Relaxed crystal structures

ThAl2Si (P-3m1), relaxed in r2SCAN:
{"group": "P-3m1", "cell": {"a": 4.304, "c": 10.971}, "sites": [["Th", "2c", 0, 0, 0.1916], ["Al", "2d", "1/3", "2/3", -0.0042], ["Si", "2d", "1/3", "2/3", 0.3601], ["Al", "2d", "1/3", "2/3", 0.5891]]}

PaAlSi2 (P-3m1), relaxed in r2SCAN:
{"group": "P-3m1", "cell": {"a": 4.117, "c": 10.498}, "sites": [["Pa", "2c", 0, 0, 0.1719], ["Si", "2d", "1/3", "2/3", -0.0013], ["Si", "2d", "1/3", "2/3", 0.3475], ["Al", "2d", "1/3", "2/3", 0.5891]]}

ThAl2Si2 (P4/mmm), relaxed in r2SCAN:
{"group": "P4/mmm", "cell": {"a": 4.19, "c": 5.28}, "sites": [["Th", "1a", 0, 0, 0], ["Al", "2e", 0, 0.5, 0.5], ["Si", "2h", 0.5, 0.5, 0.2177]]}

ThAl2Si2 (I4/mmm), relaxed in r2SCAN:
{"group": "I4/mmm", "cell": {"a": 4.059, "c": 11.213}, "sites": [["Th", "2a", 0, 0, 0], ["Al", "4d", 0, 0.5, 0.25], ["Si", "4e", 0, 0, 0.3926]]}
